Relaxed structures from a DFT study of C at the coincidence interface of Ir(111) with two sheets of graphene

They can include metastable forms and reference structures, such as a clean host or a free molecule. Learned potentials proposed many of the starting structures, and made any amorphous part.

A periodic cell (Ir108), relaxed in r2SCAN+rVV10:
108
Lattice="11.4992 0 0 0 11.4992 0 0 0 11.4992" pbc="T T T"
Ir 0 0 0
Ir 3.833 0.001 0
Ir 7.666 0.001 0
Ir 1.916 1.917 0
Ir 5.749 1.917 0
Ir 9.582 1.917 0
Ir 0 3.834 0
Ir 3.833 3.834 0
Ir 7.666 3.834 0
Ir 1.916 5.75 0
Ir 5.749 5.75 0
Ir 9.582 5.75 0
Ir -0.001 7.666 0
Ir 3.833 7.666 0
Ir 7.666 7.666 0
Ir 1.916 9.583 0
Ir 5.749 9.583 0
Ir 9.582 9.583 0
Ir 1.916 0 1.917
Ir 5.749 0 1.917
Ir 9.582 0 1.917
Ir 0 1.917 1.916
Ir 3.833 1.917 1.917
Ir 7.666 1.917 1.917
Ir 1.916 3.833 1.916
Ir 5.749 3.833 1.917
Ir 9.582 3.833 1.916
Ir 0 5.75 1.917
Ir 3.833 5.75 1.917
Ir 7.666 5.75 1.917
Ir 1.916 7.667 1.917
Ir 5.749 7.667 1.917
Ir 9.582 7.666 1.917
Ir 0 9.583 1.916
Ir 3.832 9.583 1.917
Ir 7.666 9.583 1.916
Ir 0 0 3.833
Ir 3.833 0.001 3.833
Ir 7.666 0 3.833
Ir 1.916 1.917 3.833
Ir 5.749 1.917 3.833
Ir 9.582 1.917 3.833
Ir 0 3.834 3.833
Ir 3.833 3.834 3.833
Ir 7.666 3.833 3.833
Ir 5.749 5.75 3.833
Ir 9.582 5.75 3.833
Ir 1.916 5.75 3.833
Ir 0 7.667 3.833
Ir 3.833 7.666 3.833
Ir 7.666 7.667 3.833
Ir 1.916 9.583 3.833
Ir 5.749 9.583 3.833
Ir 9.582 9.583 3.833
Ir 1.916 0.001 5.75
Ir 5.749 0 5.75
Ir 9.582 0 5.75
Ir -0.001 1.917 5.75
Ir 3.833 1.917 5.75
Ir 7.666 1.917 5.75
Ir 1.916 3.833 5.75
Ir 5.749 3.834 5.75
Ir 9.582 3.833 5.75
Ir -0.001 5.75 5.75
Ir 3.833 5.75 5.75
Ir 7.666 5.75 5.75
Ir 1.916 7.666 5.75
Ir 5.749 7.666 5.75
Ir 9.582 7.666 5.749
Ir -0.001 9.583 5.75
Ir 3.833 9.583 5.75
Ir 7.666 9.583 5.749
Ir 0 0 7.666
Ir 3.832 0.001 7.666
Ir 7.666 0 7.666
Ir 1.916 1.917 7.666
Ir 5.749 1.917 7.666
Ir 9.582 1.917 7.666
Ir 0 3.833 7.666
Ir 3.833 3.833 7.666
Ir 7.666 3.833 7.666
Ir 5.749 5.75 7.666
Ir 9.582 5.75 7.666
Ir 1.916 5.75 7.666
Ir 0 7.667 7.666
Ir 3.833 7.667 7.666
Ir 7.666 7.667 7.666
Ir 1.916 9.583 7.666
Ir 5.749 9.583 7.666
Ir 9.582 9.583 7.666
Ir 1.916 0 9.583
Ir 5.749 0 9.583
Ir 9.582 0 9.582
Ir -0.001 1.917 9.583
Ir 3.833 1.917 9.583
Ir 7.666 1.917 9.583
Ir 1.916 3.834 9.583
Ir 5.749 3.833 9.583
Ir 9.582 3.833 9.583
Ir 0 5.75 9.583
Ir 3.833 5.75 9.583
Ir 7.666 5.75 9.583
Ir 1.916 7.667 9.583
Ir 5.749 7.667 9.583
Ir 9.582 7.667 9.582
Ir 0 9.583 9.583
Ir 3.833 9.583 9.583
Ir 7.666 9.583 9.583

A periodic cell (CIr108), relaxed in r2SCAN+rVV10:
109
Lattice="11.4992 0 0 0 11.4992 0 0 0 11.4992" pbc="T T T"
Ir 5.753 5.757 -0.001
Ir 9.575 5.756 -0.001
Ir 7.664 7.668 0
Ir 5.753 9.578 -0.001
Ir 9.575 9.579 0
C 1.915 1.918 1.916
Ir 3.941 1.917 1.916
Ir 7.664 1.918 1.916
Ir 11.388 1.918 1.916
Ir 5.757 3.845 1.916
Ir 9.572 3.844 1.916
Ir 1.915 3.944 1.917
Ir 7.665 5.749 1.916
Ir 3.841 5.76 1.917
Ir 11.486 5.76 1.917
Ir 1.915 7.667 1.916
Ir 5.745 7.667 1.916
Ir 9.584 7.667 1.916
Ir 3.842 9.575 1.916
Ir 7.664 9.586 1.916
Ir 11.487 9.575 1.916
Ir 1.914 11.391 1.915
Ir 5.756 11.49 1.916
Ir 9.572 11.49 1.917
Ir 5.757 1.917 3.843
Ir 9.572 1.918 3.843
Ir 7.664 3.839 3.838
Ir 1.915 5.76 3.844
Ir 5.753 5.756 3.833
Ir 9.575 5.756 3.833
Ir 3.836 7.667 3.837
Ir 7.664 7.667 3.833
Ir 11.493 7.667 3.837
Ir 1.914 9.575 3.843
Ir 5.753 9.578 3.833
Ir 9.575 9.578 3.833
Ir 7.664 11.496 3.837
Ir 1.915 1.918 3.942
Ir 3.855 3.857 3.856
Ir 11.474 3.858 3.856
Ir 3.853 11.477 3.856
Ir 11.474 11.477 3.856
Ir 7.664 1.918 5.747
Ir 1.914 7.667 5.747
Ir 5.753 0.001 5.755
Ir 9.575 0.001 5.755
Ir 3.841 1.918 5.758
Ir 11.487 1.917 5.758
Ir 1.915 3.845 5.758
Ir 5.754 3.834 5.755
Ir 9.575 3.835 5.755
Ir 3.831 5.756 5.754
Ir 7.664 5.752 5.75
Ir 11.496 5.757 5.755
Ir 5.749 7.667 5.751
Ir 9.579 7.668 5.751
Ir 3.831 9.578 5.755
Ir 7.664 9.582 5.75
Ir 11.497 9.578 5.755
Ir 1.914 11.49 5.758
Ir 7.664 0.001 7.666
Ir 1.915 1.918 7.666
Ir 5.745 1.918 7.666
Ir 9.584 1.917 7.665
Ir 3.836 3.839 7.666
Ir 7.665 3.835 7.666
Ir 11.493 3.838 7.666
Ir 1.915 5.748 7.666
Ir 5.748 5.752 7.666
Ir 9.58 5.752 7.666
Ir 3.831 7.666 7.666
Ir 7.664 7.667 7.666
Ir 11.497 7.668 7.666
Ir 1.914 9.586 7.666
Ir 5.748 9.582 7.665
Ir 9.58 9.583 7.666
Ir 3.836 11.496 7.666
Ir 11.492 11.496 7.666
Ir 5.753 0.001 9.576
Ir 9.575 0.001 9.576
Ir 3.841 1.918 9.574
Ir 7.664 1.918 9.585
Ir 11.487 1.918 9.573
Ir 1.915 3.844 9.573
Ir 5.753 3.835 9.577
Ir 9.575 3.834 9.577
Ir 3.831 5.756 9.576
Ir 7.664 5.752 9.581
Ir 11.497 5.756 9.576
Ir 1.915 7.668 9.585
Ir 5.749 7.667 9.581
Ir 9.579 7.668 9.581
Ir 3.832 9.578 9.576
Ir 7.664 9.583 9.581
Ir 11.497 9.579 9.577
Ir 1.914 11.49 9.573
Ir 1.914 1.918 11.39
Ir 5.757 1.917 11.488
Ir 9.571 1.918 11.488
Ir 7.664 3.838 11.494
Ir 3.854 3.857 11.476
Ir 11.475 3.858 11.476
Ir 1.915 5.76 11.488
Ir 3.835 7.667 11.494
Ir 11.493 7.667 11.494
Ir 1.915 9.575 11.488
Ir 3.854 11.477 11.475
Ir 7.664 11.495 11.494
Ir 11.474 11.477 11.476

A periodic cell (CIr108), relaxed in r2SCAN+rVV10:
109
Lattice="11.4992 0 0 0 11.4992 0 0 0 11.4992" pbc="T T T"
Ir 7.664 0.001 -0.001
Ir 7.664 3.839 0
Ir 3.87 3.873 0.001
Ir 9.579 5.755 0
Ir 3.838 7.666 0.001
Ir 9.546 9.548 0.002
Ir 5.752 9.581 0
C 0.957 0.962 0.96
Ir 5.752 0.002 1.919
Ir 3.847 1.924 1.922
Ir 7.665 1.921 1.919
Ir 1.922 3.849 1.923
Ir 5.753 3.84 1.918
Ir 9.545 3.873 1.915
Ir 3.837 5.755 1.917
Ir 7.659 5.76 1.919
Ir 11.497 5.754 1.919
Ir 1.918 7.666 1.918
Ir 5.757 7.661 1.919
Ir 9.579 7.666 1.918
Ir 3.87 9.548 1.917
Ir 7.663 9.58 1.918
Ir 11.493 9.571 1.923
Ir 9.569 11.497 1.922
Ir 11.365 2.055 2.052
Ir 2.051 11.366 2.05
Ir 7.663 0.002 3.838
Ir 1.922 1.924 3.848
Ir 5.753 1.92 3.838
Ir 3.833 3.836 3.834
Ir 7.658 3.839 3.838
Ir 1.917 5.755 3.838
Ir 5.751 5.752 3.835
Ir 9.579 5.76 3.837
Ir 0 7.665 3.838
Ir 3.837 7.659 3.837
Ir 7.666 7.668 3.835
Ir 5.758 9.582 3.837
Ir 9.583 9.585 3.834
Ir 11.495 11.496 3.848
Ir 3.869 0.003 3.87
Ir 9.546 1.918 3.869
Ir 0.001 3.873 3.871
Ir 1.915 9.549 3.87
Ir 5.75 3.837 5.75
Ir 1.918 0.002 5.752
Ir 5.757 -0.001 5.758
Ir 9.579 0.002 5.753
Ir 3.838 1.919 5.753
Ir 7.659 1.921 5.758
Ir 11.498 1.92 5.752
Ir 1.918 3.839 5.753
Ir 9.579 3.84 5.759
Ir 3.835 5.752 5.751
Ir 7.665 5.753 5.751
Ir 11.497 5.76 5.758
Ir 1.919 7.661 5.757
Ir 5.751 7.668 5.751
Ir 9.58 7.668 5.751
Ir -0.001 9.58 5.753
Ir 3.836 9.582 5.759
Ir 7.666 9.584 5.751
Ir 3.838 0.002 7.663
Ir 7.659 0 7.659
Ir 11.498 0.001 7.665
Ir 1.918 1.921 7.665
Ir 5.757 1.921 7.66
Ir 9.579 1.92 7.664
Ir 0 3.839 7.664
Ir 3.838 3.839 7.658
Ir 7.666 3.838 7.666
Ir 1.919 5.76 7.659
Ir 5.751 5.753 7.665
Ir 9.582 5.752 7.666
Ir 3.835 7.668 7.666
Ir 7.666 7.668 7.665
Ir 11.497 7.662 7.66
Ir 1.918 9.58 7.663
Ir 5.751 9.583 7.666
Ir 9.579 9.582 7.658
Ir 9.546 0.005 9.547
Ir 3.869 1.918 9.547
Ir 1.915 3.873 9.547
Ir 0.001 9.549 9.547
Ir 5.753 0.002 9.579
Ir 7.663 1.92 9.579
Ir 11.495 1.925 9.569
Ir 5.759 3.84 9.58
Ir 9.582 3.835 9.583
Ir -0.001 5.755 9.578
Ir 3.837 5.761 9.58
Ir 7.666 5.752 9.582
Ir 1.918 7.666 9.579
Ir 5.751 7.668 9.581
Ir 9.579 7.66 9.579
Ir 3.834 9.585 9.583
Ir 7.657 9.582 9.58
Ir 1.921 11.496 9.57
Ir 2.051 2.054 11.366
Ir 11.364 11.367 11.366
Ir 5.752 1.92 11.498
Ir 9.569 1.924 11.494
Ir 11.494 3.849 11.494
Ir 1.918 5.754 11.498
Ir 5.757 5.76 11.498
Ir -0.001 7.667 11.498
Ir 7.659 7.661 11.498
Ir 1.923 9.572 11.493
Ir 3.847 11.496 11.494

A periodic cell (CIr107), relaxed in r2SCAN+rVV10:
108
Lattice="11.4992 0 0 0 11.4992 0 0 0 11.4992" pbc="T T T"
C 7.664 1.83 0.003
Ir 1.914 1.904 0.002
Ir 5.675 1.863 0.001
Ir 9.653 1.862 0.002
Ir 0.005 3.835 0.002
Ir 3.823 3.835 0.002
Ir 7.664 3.885 0.003
Ir 5.742 5.741 0.002
Ir 9.584 5.742 0.003
Ir 1.914 5.753 0.002
Ir 3.838 7.659 0.002
Ir 7.663 7.684 0.002
Ir 11.488 7.659 0.003
Ir 1.913 9.569 0.002
Ir 5.779 9.599 0.002
Ir 9.548 9.599 0.003
Ir 3.843 11.466 0.003
Ir 11.484 11.466 0.002
Ir 3.832 1.907 1.918
Ir 11.496 1.905 1.919
Ir 1.914 3.825 1.922
Ir 5.725 3.843 1.941
Ir 9.602 3.841 1.941
Ir 0.001 5.742 1.921
Ir 3.827 5.742 1.922
Ir 7.664 5.742 1.923
Ir 1.914 7.653 1.925
Ir 5.746 7.664 1.92
Ir 9.582 7.663 1.921
Ir 3.831 9.567 1.919
Ir 7.663 9.598 1.888
Ir 11.497 9.567 1.919
Ir 1.914 11.482 1.921
Ir 5.743 11.456 1.922
Ir 9.583 11.456 1.922
Ir 7.664 1.862 1.99
Ir 1.914 1.906 3.829
Ir 5.748 1.907 3.834
Ir 9.579 1.905 3.835
Ir 0.001 3.816 3.84
Ir 3.827 3.818 3.839
Ir 7.663 3.836 3.844
Ir 1.913 5.737 3.838
Ir 5.744 5.743 3.84
Ir 9.582 5.742 3.84
Ir 3.832 7.657 3.834
Ir 7.664 7.658 3.828
Ir 11.496 7.658 3.835
Ir 1.914 9.569 3.84
Ir 5.747 9.567 3.836
Ir 9.579 9.567 3.835
Ir 3.828 11.49 3.837
Ir 7.663 11.466 3.823
Ir 11.498 11.49 3.837
Ir 3.836 1.905 5.752
Ir 7.664 1.904 5.752
Ir 11.49 1.906 5.752
Ir 1.914 3.82 5.752
Ir 5.744 3.825 5.752
Ir 9.583 3.825 5.752
Ir 0 5.736 5.751
Ir 3.828 5.738 5.753
Ir 7.663 5.753 5.752
Ir 1.914 7.652 5.752
Ir 5.74 7.653 5.752
Ir 9.586 7.652 5.752
Ir 0.002 9.569 5.752
Ir 3.826 9.57 5.751
Ir 7.662 9.57 5.752
Ir 1.913 11.494 5.752
Ir 5.745 11.482 5.752
Ir 9.582 11.483 5.752
Ir 1.914 1.905 7.674
Ir 5.748 1.905 7.67
Ir 9.579 1.906 7.67
Ir 0.001 3.817 7.665
Ir 3.827 3.816 7.664
Ir 7.664 3.835 7.661
Ir 1.915 5.737 7.666
Ir 5.745 5.742 7.663
Ir 9.583 5.742 7.664
Ir 3.831 7.659 7.669
Ir 7.664 7.659 7.675
Ir 11.496 7.657 7.669
Ir 1.914 9.569 7.664
Ir 5.747 9.568 7.669
Ir 9.58 9.567 7.669
Ir 3.828 11.49 7.666
Ir 7.663 11.466 7.68
Ir 11.498 11.489 7.666
Ir 7.663 1.863 9.513
Ir 3.831 1.905 9.585
Ir 11.496 1.906 9.585
Ir 1.915 3.824 9.582
Ir 5.725 3.844 9.562
Ir 9.602 3.842 9.563
Ir 0.002 5.742 9.583
Ir 3.826 5.742 9.583
Ir 7.664 5.742 9.58
Ir 1.914 7.653 9.579
Ir 5.746 7.664 9.583
Ir 9.582 7.663 9.584
Ir 3.83 9.568 9.585
Ir 7.664 9.597 9.615
Ir 11.496 9.567 9.585
Ir 1.914 11.482 9.583
Ir 5.744 11.456 9.582
Ir 9.582 11.456 9.582

A periodic cell (C64Ir78), relaxed in r2SCAN+rVV10 with the first 45 atoms held:
142
Lattice="9.4881 2.3477 0 -6.7772 7.0431 0 0 0 21.2201" pbc="T T T"
C 3.05 2.923 15.639
C 5.421 3.511 15.639
C 4.066 3.901 15.63
C 3.727 5.27 15.639
C 1.017 0.967 15.684
C 3.389 1.554 15.655
C 5.76 2.142 15.655
C 0.678 2.336 15.676
C -0.678 2.728 15.681
C 8.132 2.728 15.684
C 1.695 3.314 15.655
C -1.017 4.097 15.677
C 7.793 4.098 15.676
C -2.373 4.488 15.678
C 6.437 4.489 15.655
C 1.356 4.683 15.658
C 0 5.075 15.678
C 2.372 5.661 15.655
C -2.712 5.858 15.677
C 6.098 5.858 15.658
C -4.067 6.249 15.681
C 4.743 6.248 15.655
C -0.339 6.445 15.677
C -1.695 6.837 15.678
C 2.033 7.031 15.676
C 0.677 7.423 15.681
C -4.405 7.619 15.676
C 4.404 7.618 15.676
C 3.049 8.009 15.684
C -2.033 8.207 15.658
C 0.338 8.793 15.676
C 2.71 9.379 15.696
Ir -1.356 2.334 19.129
Ir 1.353 2.339 19.13
Ir 4.063 2.337 19.133
Ir 6.775 2.333 19.13
Ir -2.71 4.682 19.129
Ir 0 4.686 19.129
Ir 2.712 4.686 19.133
Ir 5.422 4.681 19.133
Ir -4.069 7.033 19.129
Ir -1.358 7.031 19.129
Ir 1.357 7.033 19.129
Ir 4.069 7.031 19.13
Ir 2.71 9.379 19.128
Ir -0.001 1.554 0.081
Ir 2.709 1.554 0.081
Ir 5.421 1.554 0.08
Ir -1.356 3.902 0.079
Ir 1.354 3.903 0.08
Ir 4.065 3.903 0.081
Ir 6.777 3.902 0.081
Ir -5.423 6.251 0.081
Ir -2.713 6.25 0.079
Ir -0.001 6.251 0.079
Ir 2.71 6.252 0.081
Ir 5.421 6.251 0.08
Ir 1.355 8.598 0.081
Ir 1.355 0.772 2.282
Ir -2.712 3.12 2.281
Ir -0.001 3.12 2.281
Ir 2.71 3.12 2.281
Ir 5.421 3.12 2.281
Ir 8.132 3.12 2.282
Ir -4.067 5.467 2.281
Ir -1.356 5.467 2.281
Ir 1.354 5.467 2.281
Ir 4.066 5.468 2.281
Ir -2.712 7.815 2.281
Ir -0.001 7.815 2.282
Ir 2.71 7.815 2.282
Ir -1.356 2.335 4.508
Ir 1.355 2.335 4.508
Ir 4.066 2.335 4.507
Ir 6.776 2.335 4.508
Ir -2.712 4.683 4.508
Ir -0.001 4.683 4.508
Ir 2.71 4.683 4.507
Ir 5.421 4.683 4.507
Ir -4.067 7.031 4.508
Ir -1.356 7.031 4.508
Ir 1.355 7.031 4.508
Ir 4.066 7.031 4.508
Ir 2.71 9.378 4.508
Ir 0 1.553 6.708
Ir 2.711 1.553 6.708
Ir 5.421 1.553 6.709
Ir -1.356 3.9 6.71
Ir 1.356 3.9 6.709
Ir 4.066 3.9 6.708
Ir 6.776 3.901 6.708
Ir -5.422 6.247 6.708
Ir -2.711 6.247 6.71
Ir -0.001 6.248 6.71
Ir 2.711 6.247 6.708
Ir 5.421 6.247 6.709
Ir 1.354 8.596 6.708
Ir 1.355 0.768 8.876
Ir -2.71 3.12 8.88
Ir 0.003 3.118 8.879
Ir 2.712 3.117 8.88
Ir 5.422 3.121 8.88
Ir 8.133 3.121 8.876
Ir -4.069 5.464 8.879
Ir -1.356 5.466 8.881
Ir 1.353 5.467 8.88
Ir 4.063 5.466 8.881
Ir -2.712 7.812 8.88
Ir -0.003 7.817 8.879
Ir 2.707 7.814 8.877
C 4.786 1.194 12.327
C 2.074 1.976 12.346
C 4.447 2.563 12.321
C 3.091 2.954 12.321
C -1.991 3.149 12.336
C 6.82 3.149 12.346
C -3.347 3.541 12.326
C 5.464 3.541 12.321
C 0.38 3.736 12.336
C -0.975 4.127 12.334
C 2.752 4.324 12.321
C 1.397 4.715 12.327
C -3.686 4.912 12.332
C 5.125 4.911 12.321
C 3.769 5.303 12.319
C -1.314 5.498 12.322
C -2.67 5.889 12.331
C 1.059 6.085 12.333
C -0.296 6.476 12.332
C 3.431 6.673 12.342
C -3.009 7.259 12.333
C -0.635 7.845 12.334
C 0.042 0.02 12.378
C 2.413 0.607 12.352
C -0.297 1.389 12.371
C -1.653 1.779 12.355
C 7.159 1.78 12.353
C 0.718 2.367 12.355
C -5.042 5.303 12.35
C -5.38 6.672 12.367
C 2.076 7.063 12.351
C 1.737 8.433 12.368

A periodic cell (C65Ir78), relaxed in r2SCAN+rVV10 with the first 45 atoms held:
143
Lattice="9.4881 2.3477 0 -6.7772 7.0431 0 0 0 21.2201" pbc="T T T"
C 3.05 2.923 15.639
C 5.421 3.511 15.639
C 4.066 3.901 15.63
C 3.727 5.27 15.639
C 1.017 0.967 15.684
C 3.389 1.554 15.655
C 5.76 2.142 15.655
C 0.678 2.336 15.676
C -0.678 2.728 15.681
C 8.132 2.728 15.684
C 1.695 3.314 15.655
C -1.017 4.097 15.677
C 7.792 4.097 15.676
C -2.373 4.488 15.678
C 6.437 4.489 15.655
C 1.356 4.683 15.658
C 0 5.075 15.678
C 2.372 5.661 15.655
C -2.712 5.858 15.677
C 6.098 5.858 15.658
C -4.067 6.249 15.681
C 4.743 6.248 15.655
C -0.339 6.445 15.677
C -1.695 6.837 15.678
C 2.033 7.031 15.676
C 0.677 7.423 15.681
C -4.405 7.619 15.676
C 4.404 7.618 15.676
C 3.049 8.009 15.684
C -2.033 8.207 15.658
C 0.338 8.793 15.676
C 2.71 9.379 15.696
Ir -1.356 2.334 19.129
Ir 1.353 2.339 19.13
Ir 4.063 2.337 19.133
Ir 6.775 2.333 19.13
Ir -2.71 4.682 19.129
Ir 0 4.686 19.129
Ir 2.712 4.686 19.133
Ir 5.422 4.681 19.133
Ir -4.069 7.033 19.129
Ir -1.358 7.031 19.129
Ir 1.357 7.033 19.129
Ir 4.069 7.032 19.13
Ir 2.71 9.379 19.128
Ir -0.002 1.554 0.076
Ir 2.708 1.554 0.076
Ir 5.418 1.554 0.077
Ir -1.358 3.901 0.075
Ir 1.354 3.903 0.08
Ir 4.063 3.904 0.082
Ir 6.774 3.902 0.08
Ir -5.424 6.248 0.08
Ir -2.713 6.248 0.076
Ir 5.419 6.249 0.08
Ir -0.001 6.251 0.076
Ir 2.711 6.251 0.081
Ir 1.354 8.598 0.076
Ir 1.351 0.771 2.276
Ir -2.708 3.118 2.276
Ir -0.003 3.117 2.275
Ir 2.705 3.114 2.276
Ir 5.419 3.117 2.277
Ir 8.131 3.119 2.276
Ir -4.067 5.467 2.277
Ir -1.357 5.466 2.275
Ir 1.351 5.467 2.277
Ir 4.064 5.466 2.281
Ir -2.714 7.813 2.275
Ir -0.003 7.814 2.276
Ir 2.706 7.818 2.277
Ir -1.365 2.337 4.498
Ir 1.359 2.338 4.499
Ir 4.07 2.334 4.497
Ir 6.775 2.331 4.499
Ir -2.718 4.687 4.498
Ir -0.005 4.682 4.499
Ir 2.71 4.685 4.502
Ir 5.414 4.681 4.501
Ir -4.068 7.03 4.499
Ir -1.359 7.029 4.505
Ir 1.35 7.023 4.498
Ir 4.066 7.025 4.503
Ir 2.709 9.369 4.5
Ir -0.004 1.55 6.666
Ir 2.7 1.556 6.701
Ir 5.424 1.551 6.698
Ir -1.361 3.888 6.702
Ir 1.347 3.884 6.704
Ir 4.065 3.895 6.695
Ir 6.785 3.901 6.701
Ir -0.007 6.239 6.7
Ir 2.704 6.244 6.696
Ir 5.419 6.249 6.696
Ir -5.434 6.256 6.705
Ir -2.719 6.251 6.7
Ir 1.36 8.596 6.699
Ir 1.435 0.726 8.918
Ir -2.764 3.137 8.862
Ir 2.75 3.143 8.862
Ir 5.408 3.113 8.879
Ir 8.047 3.06 8.911
Ir -0.013 3.206 8.917
Ir -4.066 5.455 8.879
Ir -1.374 5.471 8.878
Ir 1.351 5.471 8.879
Ir 4.06 5.462 8.871
Ir -2.701 7.817 8.877
Ir -0.01 7.796 8.877
Ir 2.707 7.758 8.859
C -0.009 1.544 9.885
C 3.838 5.312 12.346
C 2.481 0.617 12.409
C 4.854 1.203 12.352
C 7.227 1.791 12.395
C 2.142 1.986 12.428
C 4.515 2.572 12.352
C 3.159 2.964 12.371
C -1.922 3.158 12.405
C 6.889 3.16 12.407
C -3.278 3.55 12.362
C 5.533 3.551 12.358
C 0.45 3.746 12.427
C -0.906 4.136 12.397
C 2.821 4.334 12.363
C 1.466 4.724 12.379
C -3.618 4.921 12.357
C 5.194 4.92 12.353
C -4.974 5.313 12.381
C -1.245 5.506 12.354
C -2.601 5.899 12.356
C 1.127 6.095 12.362
C -0.228 6.485 12.357
C -5.313 6.681 12.43
C 3.499 6.682 12.369
C 2.144 7.073 12.379
C -2.941 7.268 12.361
C -0.566 7.856 12.356
C 1.806 8.443 12.42
C 0.111 0.028 12.473
C -0.228 1.399 12.492
C -1.586 1.79 12.457
C 0.789 2.378 12.479

A periodic cell (C65Ir78), relaxed in r2SCAN+rVV10 with the first 45 atoms held:
143
Lattice="9.4881 2.3477 0 -6.7772 7.0431 0 0 0 21.2201" pbc="T T T"
C 3.05 2.923 15.639
C 5.421 3.511 15.639
C 4.066 3.901 15.63
C 3.727 5.27 15.639
C 1.017 0.967 15.684
C 3.389 1.554 15.655
C 5.76 2.142 15.655
C 0.678 2.336 15.676
C -0.678 2.728 15.681
C 8.132 2.728 15.684
C 1.695 3.314 15.655
C -1.017 4.097 15.677
C 7.792 4.097 15.676
C -2.373 4.488 15.678
C 6.437 4.489 15.655
C 1.356 4.683 15.658
C 0 5.075 15.678
C 2.372 5.661 15.655
C -2.712 5.858 15.677
C 6.098 5.858 15.658
C -4.067 6.249 15.681
C 4.743 6.248 15.655
C -0.339 6.445 15.677
C -1.695 6.837 15.678
C 2.033 7.031 15.676
C 0.677 7.423 15.681
C -4.405 7.619 15.676
C 4.404 7.618 15.676
C 3.049 8.009 15.684
C -2.033 8.207 15.658
C 0.338 8.793 15.676
C 2.71 9.379 15.696
Ir -1.356 2.334 19.129
Ir 1.353 2.339 19.13
Ir 4.063 2.337 19.133
Ir 6.775 2.333 19.13
Ir -2.71 4.682 19.129
Ir 0 4.686 19.129
Ir 2.712 4.686 19.133
Ir 5.422 4.681 19.133
Ir -4.069 7.033 19.129
Ir -1.358 7.031 19.129
Ir 1.357 7.033 19.129
Ir 4.069 7.032 19.13
Ir 2.71 9.379 19.128
Ir -0.002 1.552 0.079
Ir 2.708 1.552 0.077
Ir 5.421 1.554 0.077
Ir -1.357 3.901 0.074
Ir 1.353 3.902 0.075
Ir 4.063 3.902 0.077
Ir 6.777 3.901 0.076
Ir -5.425 6.249 0.08
Ir -2.713 6.249 0.074
Ir 0 6.251 0.078
Ir 2.709 6.252 0.08
Ir 5.419 6.251 0.079
Ir 1.356 8.597 0.08
Ir 1.355 0.771 2.277
Ir -2.712 3.119 2.273
Ir -0.003 3.119 2.274
Ir 2.708 3.118 2.274
Ir 5.42 3.119 2.274
Ir 8.129 3.123 2.276
Ir -4.063 5.466 2.275
Ir -1.358 5.465 2.273
Ir 1.351 5.462 2.275
Ir 4.064 5.465 2.276
Ir -2.712 7.813 2.274
Ir -0.003 7.814 2.276
Ir 2.709 7.814 2.281
Ir -1.356 2.326 4.497
Ir 1.355 2.334 4.497
Ir 4.064 2.334 4.503
Ir 6.773 2.328 4.497
Ir -2.72 4.685 4.496
Ir 0.004 4.686 4.497
Ir 2.716 4.682 4.495
Ir 5.42 4.679 4.496
Ir -4.073 7.035 4.497
Ir -1.359 7.03 4.498
Ir 1.355 7.033 4.501
Ir 4.059 7.029 4.5
Ir 2.712 9.373 4.501
Ir 5.416 1.544 6.698
Ir -0.011 1.56 6.701
Ir 2.705 1.556 6.697
Ir -1.359 3.898 6.664
Ir 1.346 3.904 6.699
Ir 4.07 3.899 6.696
Ir 6.783 3.901 6.697
Ir -5.423 6.248 6.694
Ir -2.716 6.235 6.7
Ir -0.008 6.232 6.702
Ir 2.71 6.241 6.694
Ir 5.431 6.248 6.698
Ir 1.349 8.591 6.694
Ir 1.359 0.757 8.874
Ir -2.796 3.059 8.908
Ir 0.086 3.07 8.913
Ir 2.724 3.121 8.877
Ir 5.415 3.1 8.876
Ir 8.133 3.064 8.855
Ir -4.12 5.481 8.859
Ir 1.394 5.493 8.86
Ir 4.052 5.459 8.878
Ir -1.367 5.555 8.913
Ir -2.728 7.817 8.876
Ir -0.003 7.821 8.876
Ir 2.705 7.809 8.866
C -1.357 3.89 9.872
C 0.095 0.117 12.4
C 2.466 0.704 12.375
C 4.84 1.29 12.365
C -0.244 1.486 12.431
C -1.599 1.877 12.45
C 7.212 1.877 12.384
C 2.127 2.073 12.38
C 0.772 2.465 12.427
C 4.501 2.66 12.351
C 3.144 3.051 12.355
C 6.874 3.247 12.399
C -3.294 3.637 12.437
C 5.518 3.638 12.371
C 2.806 4.421 12.359
C 1.45 4.811 12.397
C -3.631 5.007 12.408
C 5.18 5.008 12.383
C -4.988 5.399 12.379
C 3.823 5.399 12.354
C -2.615 5.986 12.418
C 1.112 6.182 12.391
C -0.244 6.572 12.411
C -5.327 6.769 12.384
C 3.485 6.769 12.367
C 2.129 7.16 12.374
C -2.955 7.355 12.374
C -0.582 7.942 12.377
C 1.79 8.53 12.389
C -1.938 3.246 12.485
C 0.435 3.834 12.456
C -0.92 4.225 12.497
C -1.259 5.596 12.457
